Relaxed point defects in InGa15N16 (I-43m)

Each is one defect in a periodic cell, named by the atoms that it adds and removes. Nearby atoms may have rearranged, and its site needn't be the most stable one. Unless it was free, the lattice is the bulk crystal's, which may come from another functional.

N in place of one Ga atom (Ga59In4N65, charge +2), loosely relaxed in r2SCAN:
128
Lattice="-9.0568 -9.0568 0 -9.0568 0 -9.0568 0 -9.0568 -9.0568" pbc="T T T"
N -12.465 -12.47 -16.976
N -14.729 -14.696 -16.946
N -10.266 -10.271 -16.9
N -16.911 -16.841 -16.844
Ga -9.064 -11.346 -15.827
Ga -6.78 -9.044 -15.82
N -12.355 -14.811 -14.813
N -14.794 -12.374 -14.798
N -14.731 -16.943 -14.699
N -10.194 -12.466 -14.707
N -12.465 -10.198 -14.703
N -7.939 -10.175 -14.728
N -10.175 -7.946 -14.719
N -17.212 -14.488 -14.49
In -13.55 -13.588 -13.591
Ga -11.291 -11.301 -13.581
Ga -6.822 -11.3 -13.594
Ga -9.055 -9.074 -13.589
Ga -4.528 -9.057 -13.577
Ga -6.83 -6.797 -13.527
N -17.21 -12.683 -12.685
N -9.956 -5.43 -12.687
N -12.465 -16.973 -12.472
N -10.194 -14.704 -12.469
N -7.919 -12.466 -12.469
N -14.731 -10.228 -12.477
N -5.648 -10.197 -12.472
N -12.438 -7.885 -12.479
N -7.936 -7.946 -12.456
N -14.793 -14.796 -12.376
N -12.358 -12.363 -12.365
N -10.173 -10.174 -12.449
Ga -11.334 -9.044 -11.358
Ga -8.994 -6.741 -11.375
Ga -11.349 -18.097 -11.338
Ga -9.063 -15.824 -11.349
Ga -11.291 -13.578 -11.304
Ga -6.822 -13.591 -11.304
Ga -13.572 -11.303 -11.306
Ga -9.05 -11.347 -11.349
Ga -4.53 -11.293 -11.296
Ga -6.764 -9.073 -11.338
Ga -13.598 -6.81 -11.307
Ga -4.527 -6.82 -11.296
Ga -6.831 -4.588 -11.32
N -10.267 -16.896 -10.275
N -16.908 -10.33 -10.333
N -7.846 -10.274 -10.276
N -10.261 -7.782 -10.334
N -12.465 -14.7 -10.2
N -7.939 -14.724 -10.178
N -14.732 -12.474 -10.231
N -5.648 -12.47 -10.2
N -10.174 -12.446 -10.177
N -12.437 -10.172 -10.175
N -3.389 -10.177 -10.179
N -14.731 -7.941 -10.175
N -5.668 -7.936 -10.179
N -7.936 -5.659 -10.17
N -12.437 -5.639 -10.232
N -10.176 -3.396 -10.17
Ga -11.349 -15.834 -9.075
Ga -9.056 -13.585 -9.077
Ga -4.527 -13.575 -9.061
Ga -6.765 -11.336 -9.075
In -18.096 -9.056 -9.062
Ga -13.585 -9.057 -9.06
In -9.074 -9.057 -9.062
Ga -4.528 -9.057 -9.059
Ga -11.332 -6.76 -9.071
Ga -4.529 -4.539 -9.061
Ga -6.78 -2.296 -9.071
Ga -6.779 -15.817 -9.047
Ga -11.334 -11.354 -9.047
Ga -2.292 -11.336 -9.043
Ga -6.765 -6.777 -9.042
Ga -9.056 -4.528 -9.043
N -10.176 -14.716 -7.949
N -12.44 -12.475 -7.888
N -7.936 -12.455 -7.948
N -14.732 -10.171 -7.944
N -5.668 -10.177 -7.938
N -12.437 -7.942 -7.945
N -3.389 -7.936 -7.938
N -10.173 -5.668 -7.942
N -5.648 -5.643 -7.918
N -7.94 -3.388 -7.942
N -10.259 -10.33 -7.786
N -7.848 -7.842 -7.843
Ga -6.829 -13.525 -6.801
Ga -13.599 -11.302 -6.814
Ga -4.527 -11.294 -6.822
Ga -11.333 -9.069 -6.763
Ga -2.291 -9.072 -6.78
Ga -6.766 -9.041 -6.779
Ga -13.57 -6.812 -6.814
Ga -9.05 -6.767 -6.77
Ga -4.53 -6.82 -6.822
Ga -2.225 -4.589 -6.801
Ga -11.29 -4.535 -6.816
Ga -6.823 -4.521 -6.816
Ga -8.993 -11.373 -6.743
Ga -0.062 -6.74 -6.744
N -5.757 -3.303 -5.755
N -7.937 -10.168 -5.66
N -10.174 -7.939 -5.67
N -3.318 -5.739 -5.742
N -12.438 -10.229 -5.641
N -5.649 -7.916 -5.646
N -7.92 -5.647 -5.65
N -9.954 -12.685 -5.431
Ga -6.831 -11.318 -4.59
Ga -2.224 -6.796 -4.592
N -9.058 -13.587 -4.534
Ga -4.528 -9.057 -4.541
Ga -9.058 -9.04 -4.531
Ga -11.291 -6.813 -4.538
Ga -6.823 -6.813 -4.524
Ga -9.057 -4.529 -4.531
In -4.562 -4.527 -4.533
Ga -2.225 -2.259 -4.47
N -10.176 -10.168 -3.399
N -7.94 -7.939 -3.391
N -5.755 -5.75 -3.308
N -3.32 -3.317 -3.319
Ga -6.779 -9.069 -2.3
Ga -2.224 -4.468 -2.262
Ga -0.06 -2.314 -2.317

N in place of one Ga atom (Ga59In4N65, charge -2), loosely relaxed in r2SCAN:
128
Lattice="-9.0568 -9.0568 0 -9.0568 0 -9.0568 0 -9.0568 -9.0568" pbc="T T T"
Ga -11.339 -11.342 -18.105
N -15.314 -16.168 -17.157
N -12.516 -12.515 -17.013
N -10.213 -10.222 -16.971
N -14.844 -14.805 -16.831
N -16.546 -16.653 -16.692
N -12.37 -14.819 -14.805
N -14.819 -12.373 -14.838
N -12.449 -10.193 -14.765
N -10.124 -7.922 -14.785
N -10.204 -12.452 -14.75
N -7.94 -10.176 -14.725
N -14.67 -17.008 -14.561
N -17.003 -14.664 -14.624
In -13.595 -13.583 -13.609
Ga -9.072 -13.573 -13.608
Ga -11.304 -11.291 -13.608
Ga -6.819 -11.312 -13.589
Ga -9.058 -9.046 -13.599
Ga -11.273 -6.815 -13.637
Ga -4.498 -9.087 -13.509
Ga -6.819 -6.805 -13.547
N -14.7 -10.246 -12.554
N -10.219 -14.691 -12.505
N -7.933 -12.456 -12.497
N -10.183 -10.165 -12.472
N -12.421 -7.922 -12.549
N -10.216 -5.648 -12.456
N -12.445 -16.98 -12.431
N -16.991 -12.443 -12.447
N -12.375 -12.358 -12.391
N -5.652 -10.224 -12.44
N -7.95 -7.939 -12.435
N -14.802 -14.783 -12.348
Ga -9.04 -15.794 -11.35
Ga -9.064 -11.349 -11.364
Ga -11.376 -9.05 -11.356
Ga -6.862 -13.653 -11.288
Ga -11.296 -13.566 -11.318
Ga -13.583 -11.267 -11.314
Ga -4.54 -11.338 -11.271
Ga -6.778 -9.073 -11.341
Ga -2.261 -9.053 -11.306
Ga -9.081 -6.771 -11.34
Ga -4.527 -6.805 -11.293
Ga -11.338 -4.542 -11.28
Ga -6.818 -4.51 -11.292
N -14.607 -8.103 -10.434
N -10.267 -16.879 -10.288
N -7.849 -10.283 -10.281
N -16.898 -10.246 -10.283
N -10.295 -7.837 -10.283
N -12.466 -14.688 -10.196
N -8.019 -14.677 -10.242
N -5.68 -12.497 -10.195
N -14.708 -12.442 -10.195
N -10.202 -12.42 -10.191
N -12.454 -10.171 -10.173
N -3.401 -10.189 -10.174
N -5.672 -7.936 -10.181
N -12.512 -5.677 -10.199
N -7.944 -5.662 -10.182
N -10.193 -3.403 -10.181
Ga -11.32 -15.817 -9.074
Ga -4.652 -13.7 -9.059
Ga -13.589 -13.568 -9.066
Ga -9.043 -13.599 -9.114
Ga -6.79 -11.367 -9.069
Ga -15.834 -11.303 -9.068
Ga -11.363 -11.328 -9.074
In -9.08 -9.066 -9.069
Ga -4.531 -9.059 -9.064
Ga -13.679 -8.962 -9.087
Ga -11.375 -6.782 -9.065
Ga -6.778 -6.768 -9.057
Ga -9.066 -4.526 -9.062
In -8.849 -17.882 -9.033
N -5.681 -10.178 -7.956
N -3.392 -7.928 -7.959
N -10.188 -5.67 -7.954
N -7.936 -3.388 -7.956
N -10.176 -14.694 -7.943
N -12.473 -12.455 -7.923
N -7.973 -12.439 -7.937
N -14.724 -10.163 -7.922
N -12.446 -7.945 -7.93
N -7.852 -7.841 -7.852
N -5.651 -5.642 -7.932
N -10.294 -10.279 -7.839
Ga -9.007 -15.749 -6.786
Ga -11.299 -13.575 -6.831
Ga -6.891 -13.57 -6.787
Ga -13.59 -11.289 -6.824
Ga -9.087 -11.342 -6.779
Ga -4.542 -11.311 -6.846
Ga -11.358 -9.068 -6.779
Ga -6.783 -9.057 -6.782
Ga -2.248 -9.054 -6.827
Ga -13.595 -6.906 -6.756
Ga -9.069 -6.772 -6.782
Ga -4.52 -6.813 -6.83
Ga -11.324 -4.546 -6.832
Ga -6.821 -4.515 -6.826
Ga -9.063 -2.26 -6.812
Ga -6.685 -0.016 -6.671
N -3.302 -5.741 -5.772
N -5.75 -3.301 -5.762
N -7.958 -10.179 -5.682
N -10.191 -7.944 -5.68
N -5.652 -7.921 -5.674
N -7.933 -5.643 -5.674
N -10.209 -12.46 -5.637
N -12.469 -10.199 -5.632
Ga -6.83 -11.315 -4.564
Ga -4.519 -9.065 -4.561
Ga -11.305 -11.3 -4.506
Ga -9.072 -9.055 -4.539
Ga -11.301 -6.819 -4.532
Ga -6.826 -6.816 -4.539
In -4.532 -4.53 -4.546
Ga -0.031 -4.501 -4.483
N -10.183 -10.175 -3.388
N -7.96 -7.94 -3.439
N -5.754 -5.737 -3.354
N -3.321 -3.319 -3.304
Ga -6.756 -9.071 -2.357
Ga -4.569 -6.857 -2.291
Ga -0.005 -2.257 -2.253

N in place of one Ga atom (Ga59In4N65, charge +1, atomic moments summing to 0.8 μB), loosely relaxed in r2SCAN:
128
Lattice="-9.0568 -9.0568 0 -9.0568 0 -9.0568 0 -9.0568 -9.0568" pbc="T T T"
In -18.108 -18.098 -18.101
N -12.468 -12.468 -16.979
N -14.732 -14.691 -16.941
N -10.278 -10.276 -16.902
N -16.907 -16.848 -16.848
Ga -9.067 -11.345 -15.83
Ga -6.778 -9.037 -15.809
N -12.362 -14.802 -14.803
N -14.812 -12.358 -14.806
N -14.743 -16.928 -14.684
N -10.198 -12.464 -14.704
N -12.475 -10.198 -14.708
N -7.945 -10.172 -14.725
N -10.194 -7.948 -14.737
N -17.288 -14.478 -14.617
In -13.578 -13.575 -13.591
Ga -11.302 -11.296 -13.58
Ga -6.822 -11.301 -13.6
Ga -9.07 -9.059 -13.595
Ga -11.309 -6.825 -13.608
Ga -6.861 -6.772 -13.523
N -12.467 -16.979 -12.477
N -10.195 -14.704 -12.468
N -7.92 -12.468 -12.471
N -14.681 -10.174 -12.452
N -10.182 -10.168 -12.45
N -5.65 -10.196 -12.478
N -12.466 -7.913 -12.463
N -7.958 -7.93 -12.458
N -10.204 -5.657 -12.527
N -14.813 -14.783 -12.37
N -16.863 -12.367 -12.386
N -12.371 -12.358 -12.362
Ga -9.057 -11.343 -11.357
Ga -6.777 -9.063 -11.357
Ga -9.059 -6.737 -11.367
Ga -11.302 -13.578 -11.308
Ga -6.815 -13.597 -11.311
Ga -18.094 -11.345 -11.332
Ga -13.57 -11.288 -11.283
Ga -4.52 -11.303 -11.316
Ga -15.817 -9.058 -11.33
Ga -11.343 -9.042 -11.34
Ga -13.589 -6.814 -11.291
Ga -4.542 -6.819 -11.313
Ga -11.272 -4.521 -11.322
Ga -6.806 -4.522 -11.28
N -10.275 -16.908 -10.294
N -16.885 -10.261 -10.252
N -7.846 -10.271 -10.289
N -10.273 -7.819 -10.282
N -12.479 -14.704 -10.212
N -7.936 -14.729 -10.184
N -14.683 -12.455 -10.168
N -5.642 -12.472 -10.209
N -10.179 -12.445 -10.183
N -12.432 -10.169 -10.152
N -3.389 -10.184 -10.193
N -14.721 -7.927 -10.151
N -5.675 -7.939 -10.192
N -7.937 -5.663 -10.181
N -12.458 -5.643 -10.196
N -10.172 -3.392 -10.183
Ga -11.368 -15.852 -9.109
Ga -9.062 -13.592 -9.092
Ga -4.528 -13.581 -9.059
Ga -6.76 -11.332 -9.1
In -9.072 -9.064 -9.056
Ga -4.534 -9.065 -9.078
Ga -11.342 -6.765 -9.056
Ga -6.778 -6.773 -9.059
Ga -9.054 -4.526 -9.059
Ga -11.342 -2.291 -9.061
Ga -6.776 -15.816 -9.041
Ga -11.335 -11.353 -9.04
Ga -15.817 -11.334 -9.045
Ga -13.579 -9.051 -9.039
Ga -4.522 -4.534 -9.049
N -10.194 -14.744 -7.999
N -7.936 -12.445 -7.979
N -5.67 -10.181 -7.952
N -3.398 -7.947 -7.957
N -12.438 -12.477 -7.888
N -14.715 -10.162 -7.91
N -12.44 -7.939 -7.916
N -10.171 -5.664 -7.937
N -5.651 -5.65 -7.925
N -7.939 -3.387 -7.939
N -10.259 -10.323 -7.787
N -7.843 -7.844 -7.843
Ga -2.241 -4.616 -6.855
Ga -6.822 -13.503 -6.84
Ga -8.981 -11.359 -6.777
Ga -13.585 -11.305 -6.801
Ga -4.531 -11.296 -6.827
Ga -11.331 -9.073 -6.751
Ga -2.303 -9.078 -6.786
Ga -6.765 -9.047 -6.782
Ga -13.58 -6.807 -6.801
Ga -9.047 -6.769 -6.771
Ga -4.537 -6.829 -6.834
Ga -0.089 -6.771 -6.797
Ga -11.294 -4.534 -6.817
Ga -6.82 -4.524 -6.82
N -3.313 -5.764 -5.766
N -5.751 -3.311 -5.75
N -7.924 -10.181 -5.666
N -10.166 -7.942 -5.663
N -5.647 -7.922 -5.652
N -9.956 -12.748 -5.569
N -12.424 -10.239 -5.628
N -7.916 -5.65 -5.648
N -9.078 -13.61 -4.819
Ga -6.788 -11.275 -4.521
Ga -9.045 -9.058 -4.53
Ga -4.523 -9.049 -4.528
Ga -11.293 -6.815 -4.539
Ga -6.814 -6.819 -4.524
Ga -9.058 -4.53 -4.534
In -4.535 -4.544 -4.544
Ga -2.193 -2.291 -4.473
Ga -4.529 -0.002 -4.528
N -10.154 -10.192 -3.397
N -7.931 -7.947 -3.39
N -5.744 -5.754 -3.31
N -3.305 -3.33 -3.323
Ga -11.342 -9.062 -2.303
Ga -9.061 -6.776 -2.298

N in place of one Ga atom (Ga59In4N65, charge -1, atomic moments summing to 0.7 μB), loosely relaxed in r2SCAN:
128
Lattice="-9.0568 -9.0568 0 -9.0568 0 -9.0568 0 -9.0568 -9.0568" pbc="T T T"
Ga -11.335 -11.337 -18.106
N -15.39 -16.18 -17.219
N -12.514 -12.518 -17.006
N -10.199 -10.205 -16.96
N -14.889 -14.852 -16.871
N -16.652 -16.666 -16.787
N -12.371 -14.809 -14.805
N -14.822 -12.389 -14.845
N -12.449 -10.195 -14.764
N -10.131 -7.917 -14.778
N -10.2 -12.45 -14.75
N -7.936 -10.166 -14.73
N -14.681 -16.999 -14.609
N -16.999 -14.668 -14.625
In -13.594 -13.578 -13.6
Ga -11.3 -11.292 -13.609
Ga -6.817 -11.307 -13.59
Ga -9.059 -9.045 -13.597
Ga -11.286 -6.811 -13.624
Ga -4.503 -9.082 -13.521
Ga -6.817 -6.808 -13.548
N -10.218 -14.693 -12.504
N -7.929 -12.454 -12.497
N -14.696 -10.24 -12.544
N -10.18 -10.166 -12.475
N -12.43 -7.925 -12.536
N -10.217 -5.646 -12.452
N -12.445 -16.979 -12.432
N -14.8 -14.791 -12.353
N -16.985 -12.444 -12.446
N -12.369 -12.358 -12.393
N -5.649 -10.217 -12.44
N -7.947 -7.939 -12.439
Ga -9.033 -15.783 -11.351
Ga -9.062 -11.349 -11.364
Ga -11.366 -9.052 -11.359
Ga -6.862 -13.651 -11.289
Ga -11.294 -13.566 -11.318
Ga -13.577 -11.276 -11.317
Ga -4.538 -11.331 -11.265
Ga -6.777 -9.071 -11.339
Ga -2.258 -9.048 -11.302
Ga -13.626 -6.857 -11.341
Ga -9.078 -6.771 -11.34
Ga -4.528 -6.808 -11.29
Ga -11.332 -4.535 -11.276
Ga -6.816 -4.518 -11.293
Ga -9.055 -2.26 -11.314
N -14.633 -8.064 -10.375
N -10.247 -16.877 -10.262
N -16.877 -10.25 -10.28
N -7.848 -10.284 -10.282
N -10.291 -7.84 -10.283
N -12.462 -14.692 -10.198
N -8.014 -14.675 -10.237
N -14.701 -12.452 -10.201
N -5.678 -12.502 -10.181
N -10.202 -12.42 -10.193
N -12.446 -10.177 -10.181
N -3.397 -10.182 -10.166
N -5.672 -7.936 -10.179
N -12.503 -5.682 -10.198
N -7.942 -5.664 -10.181
N -10.185 -3.397 -10.174
Ga -11.331 -15.812 -9.069
Ga -13.585 -13.573 -9.065
Ga -9.048 -13.597 -9.119
Ga -6.793 -11.36 -9.066
Ga -15.818 -11.324 -9.07
Ga -11.357 -11.332 -9.072
In -9.075 -9.067 -9.068
Ga -4.536 -9.056 -9.059
Ga -13.648 -8.996 -9.101
In -17.926 -8.883 -9.062
Ga -11.365 -6.786 -9.067
Ga -6.777 -6.769 -9.053
Ga -9.061 -4.53 -9.059
N -5.681 -10.179 -7.951
N -3.394 -7.927 -7.955
N -10.186 -5.673 -7.952
N -7.932 -3.387 -7.955
N -10.181 -14.693 -7.942
N -12.473 -12.455 -7.923
N -7.979 -12.438 -7.942
N -14.723 -10.163 -7.932
N -12.454 -7.947 -7.935
N -5.65 -5.642 -7.93
N -10.293 -10.277 -7.839
N -7.85 -7.841 -7.849
Ga -9.036 -15.719 -6.758
Ga -11.306 -13.571 -6.824
Ga -6.911 -13.568 -6.796
Ga -13.59 -11.29 -6.821
Ga -9.087 -11.339 -6.775
Ga -4.546 -11.311 -6.844
Ga -11.354 -9.069 -6.777
Ga -6.781 -9.054 -6.778
Ga -2.259 -9.047 -6.817
Ga -13.56 -6.89 -6.756
Ga -9.062 -6.773 -6.778
Ga -4.523 -6.811 -6.824
Ga -11.312 -4.545 -6.832
Ga -6.818 -4.517 -6.822
Ga -9.053 -2.266 -6.804
Ga -6.699 -0.017 -6.702
N -3.305 -5.739 -5.766
N -5.75 -3.299 -5.761
N -7.954 -10.18 -5.679
N -10.19 -7.943 -5.678
N -5.651 -7.92 -5.669
N -7.93 -5.643 -5.669
N -10.209 -12.458 -5.634
N -12.469 -10.196 -5.633
Ga -6.827 -11.313 -4.562
Ga -4.518 -9.065 -4.562
Ga -11.306 -11.296 -4.502
Ga -9.067 -9.053 -4.536
Ga -11.297 -6.819 -4.532
Ga -6.822 -6.813 -4.535
Ga -9.067 -4.518 -4.549
In -4.534 -4.526 -4.54
Ga -0.032 -4.497 -4.478
N -10.179 -10.171 -3.381
N -7.955 -7.94 -3.428
N -5.75 -5.738 -3.346
N -3.321 -3.314 -3.297
Ga -6.742 -9.059 -2.351
Ga -4.627 -4.639 -0.018

N in place of one In atom (Ga60In3N65, charge +2), loosely relaxed in r2SCAN:
128
Lattice="-9.0568 -9.0568 0 -9.0568 0 -9.0568 0 -9.0568 -9.0568" pbc="T T T"
N -9.063 -9.062 -18.107
N -17.215 -17.215 -17.209
N -9.958 -9.959 -17.212
N -14.759 -14.759 -16.987
N -12.418 -12.417 -16.988
N -14.76 -16.995 -14.752
N -16.995 -14.76 -14.753
N -12.364 -14.812 -14.805
N -14.812 -12.365 -14.805
N -10.182 -12.416 -14.754
N -12.416 -10.182 -14.754
N -7.946 -10.174 -14.709
N -10.174 -7.946 -14.709
In -13.588 -13.589 -13.587
Ga -11.29 -11.29 -13.578
Ga -6.813 -11.307 -13.58
Ga -9.06 -9.06 -13.56
Ga -11.307 -6.813 -13.581
Ga -6.829 -6.828 -13.579
N -7.927 -12.47 -12.462
N -5.65 -10.193 -12.463
N -12.47 -7.927 -12.462
N -10.193 -5.65 -12.463
N -12.418 -16.996 -12.411
N -14.809 -14.808 -12.361
N -10.182 -14.759 -12.411
N -16.996 -12.418 -12.411
N -12.367 -12.368 -12.361
N -14.759 -10.182 -12.411
N -10.178 -10.178 -12.439
N -7.941 -7.941 -12.44
Ga -11.291 -13.585 -11.285
Ga -6.812 -13.587 -11.3
Ga -13.585 -11.291 -11.285
Ga -9.053 -11.343 -11.336
Ga -4.533 -11.307 -11.3
Ga -11.343 -9.052 -11.336
Ga -6.776 -9.066 -11.337
Ga -13.588 -6.812 -11.301
Ga -9.067 -6.776 -11.337
Ga -4.535 -6.828 -11.286
Ga -11.307 -4.533 -11.301
Ga -6.828 -4.535 -11.286
N -7.838 -10.28 -10.274
N -10.28 -7.839 -10.274
N -12.417 -14.76 -10.174
N -7.946 -14.716 -10.167
N -5.651 -12.469 -10.186
N -14.759 -12.417 -10.174
N -10.179 -12.446 -10.172
N -12.447 -10.179 -10.172
N -3.405 -10.174 -10.166
N -14.717 -7.946 -10.167
N -5.673 -7.94 -10.172
N -12.469 -5.651 -10.186
N -7.94 -5.673 -10.173
N -10.174 -3.404 -10.166
N -9.962 -17.216 -9.957
N -17.215 -9.963 -9.956
Ga -9.06 -13.566 -9.054
Ga -6.778 -11.342 -9.06
Ga -13.567 -9.06 -9.054
In -9.059 -9.059 -9.057
Ga -4.554 -9.059 -9.053
Ga -11.342 -6.778 -9.06
Ga -9.059 -4.554 -9.053
Ga -11.342 -11.342 -9.046
Ga -6.777 -6.777 -9.047
Ga -2.241 -6.823 -8.992
Ga -4.531 -4.531 -9.045
Ga -6.823 -2.241 -8.993
N -10.173 -14.717 -7.94
N -12.469 -12.468 -7.92
N -7.942 -12.446 -7.935
N -14.718 -10.173 -7.94
N -5.674 -10.178 -7.935
N -12.446 -7.942 -7.935
N -3.403 -7.947 -7.94
N -10.178 -5.673 -7.935
N -5.65 -5.65 -7.92
N -7.947 -3.403 -7.94
N -10.278 -10.278 -7.835
N -7.84 -7.84 -7.834
Ga -11.306 -13.587 -6.807
Ga -6.83 -13.585 -6.823
Ga -13.588 -11.305 -6.807
Ga -9.067 -11.341 -6.772
Ga -4.535 -11.29 -6.824
Ga -11.341 -9.066 -6.772
Ga -6.778 -9.053 -6.771
Ga -2.241 -8.998 -6.815
Ga -13.585 -6.83 -6.823
Ga -9.053 -6.778 -6.772
Ga -4.532 -6.814 -6.807
Ga -0.064 -6.823 -6.816
Ga -11.29 -4.535 -6.824
Ga -6.814 -4.532 -6.807
Ga -8.998 -2.241 -6.815
Ga -6.823 -0.064 -6.815
N -7.941 -10.178 -5.667
N -10.178 -7.941 -5.667
N -3.308 -5.753 -5.748
N -5.754 -3.308 -5.747
N -10.193 -12.467 -5.645
N -12.468 -10.192 -5.645
N -5.652 -7.927 -5.644
N -7.927 -5.651 -5.644
Ga -11.306 -11.306 -4.525
Ga -6.83 -11.291 -4.529
Ga -9.06 -9.06 -4.547
Ga -4.532 -9.052 -4.525
Ga -11.291 -6.83 -4.528
Ga -6.813 -6.813 -4.524
Ga -9.052 -4.532 -4.525
In -4.53 -4.53 -4.527
Ga -0.012 -4.531 -4.526
Ga -4.531 -0.011 -4.526
N -10.172 -10.172 -3.395
N -7.947 -7.947 -3.395
N -5.752 -5.751 -3.304
N -3.309 -3.309 -3.303
Ga -6.822 -9 -2.234
Ga -8.999 -6.822 -2.234
Ga -0.065 -2.241 -2.233
Ga -2.242 -0.065 -2.234
Ga -6.822 -6.821 -0.057
Ga -2.242 -2.242 -0.058
Ga -4.532 -4.532 -0.004

N in place of one In atom (Ga60In3N65, charge -2), loosely relaxed in r2SCAN:
128
Lattice="-9.0568 -9.0568 0 -9.0568 0 -9.0568 0 -9.0568 -9.0568" pbc="T T T"
N -10.31 -9.964 -17.169
N -14.623 -14.663 -16.976
N -12.409 -12.415 -16.994
N -16.66 -16.793 -16.792
Ga -18.097 -15.979 -15.973
Ga -15.866 -13.626 -15.87
N -12.309 -14.799 -14.79
N -14.793 -12.374 -14.809
N -10.157 -12.391 -14.768
N -7.936 -10.151 -14.757
N -14.625 -16.983 -14.655
N -16.992 -14.729 -14.72
N -12.462 -10.187 -14.716
N -10.195 -7.947 -14.733
Ga -18.092 -13.609 -13.604
In -13.572 -13.594 -13.587
Ga -9.07 -13.587 -13.579
Ga -11.286 -11.287 -13.598
Ga -6.845 -11.294 -13.621
Ga -13.592 -9.059 -13.579
Ga -9.062 -9.048 -13.615
Ga -11.291 -6.818 -13.611
Ga -6.809 -6.821 -13.616
N -16.974 -12.482 -12.473
N -7.925 -12.473 -12.467
N -14.688 -10.202 -12.465
N -10.164 -10.174 -12.452
N -5.667 -10.204 -12.484
N -12.457 -7.917 -12.478
N -7.941 -7.941 -12.463
N -10.197 -5.652 -12.48
N -12.409 -17.002 -12.409
N -14.793 -14.816 -12.366
N -10.155 -14.778 -12.383
N -12.33 -12.381 -12.369
Ga -11.339 -9.052 -11.353
Ga -6.782 -9.066 -11.361
Ga -9.06 -6.768 -11.361
Ga -11.286 -13.611 -11.277
Ga -6.843 -13.626 -11.289
Ga -9.055 -11.351 -11.344
Ga -18.061 -11.303 -11.299
Ga -13.568 -11.309 -11.301
Ga -4.567 -11.328 -11.323
Ga -15.86 -9.104 -11.27
Ga -13.584 -6.822 -11.305
Ga -4.523 -6.828 -11.292
Ga -11.291 -4.522 -11.317
Ga -6.804 -4.528 -11.303
N -16.909 -10.267 -10.262
N -7.836 -10.286 -10.278
N -10.27 -7.838 -10.282
N -12.459 -14.73 -10.177
N -14.688 -12.473 -10.194
N -10.164 -12.46 -10.167
N -5.665 -12.489 -10.198
N -12.424 -10.185 -10.179
N -3.477 -10.204 -10.2
N -14.679 -7.944 -10.192
N -5.692 -7.94 -10.187
N -7.944 -5.664 -10.186
N -12.451 -5.644 -10.209
N -10.185 -3.392 -10.2
N -7.933 -14.761 -10.146
N -10.288 -17.174 -9.979
Ga -6.782 -11.369 -9.058
Ga -15.86 -11.277 -9.097
Ga -13.574 -9.063 -9.059
In -9.059 -9.065 -9.061
Ga -4.574 -9.07 -9.063
Ga -11.339 -6.768 -9.069
Ga -6.785 -6.765 -9.058
Ga -13.545 -4.505 -9.062
Ga -9.062 -4.509 -9.076
Ga -4.532 -4.532 -9.054
Ga -9.06 -13.621 -9.042
Ga -11.338 -11.358 -9.047
Ga -15.78 -6.807 -9.027
Ga -2.318 -6.831 -8.988
N -0.775 -8.658 -8.644
N -7.949 -3.37 -7.965
N -10.192 -14.74 -7.941
N -12.457 -12.483 -7.913
N -7.939 -12.472 -7.933
N -14.679 -10.195 -7.939
N -5.692 -10.193 -7.933
N -12.425 -7.942 -7.937
N -3.522 -7.925 -7.919
N -10.165 -5.665 -7.947
N -5.683 -5.629 -7.918
N -10.268 -10.288 -7.833
N -7.842 -7.844 -7.837
Ga -9.054 -2.122 -6.939
Ga -11.29 -13.616 -6.816
Ga -9.058 -11.367 -6.764
Ga -13.585 -11.309 -6.819
Ga -4.526 -11.298 -6.821
Ga -11.338 -9.074 -6.765
Ga -6.785 -9.065 -6.759
Ga -15.782 -9.031 -6.802
Ga -2.332 -8.994 -6.813
Ga -13.557 -6.813 -6.805
Ga -9.057 -6.775 -6.769
Ga -4.59 -6.799 -6.795
Ga -11.268 -4.509 -6.826
Ga -6.855 -4.496 -6.824
N -3.328 -5.756 -5.752
N -5.762 -3.309 -5.754
N -7.942 -10.194 -5.656
N -10.165 -7.953 -5.66
N -10.196 -12.485 -5.648
N -12.451 -10.213 -5.64
N -5.683 -7.924 -5.625
N -7.935 -5.648 -5.641
Ga -11.29 -11.323 -4.519
Ga -6.804 -11.313 -4.519
Ga -9.061 -9.081 -4.505
Ga -11.269 -6.833 -4.501
Ga -6.854 -6.83 -4.49
In -4.553 -4.539 -4.537
Ga -4.488 -0.013 -4.499
N -10.183 -10.207 -3.389
N -7.947 -7.971 -3.364
N -5.759 -5.757 -3.306
N -3.329 -3.325 -3.32
Ga -2.266 -0.075 -2.223
Ga -9.049 -6.944 -2.115
Ga -2.268 -2.226 -0.068
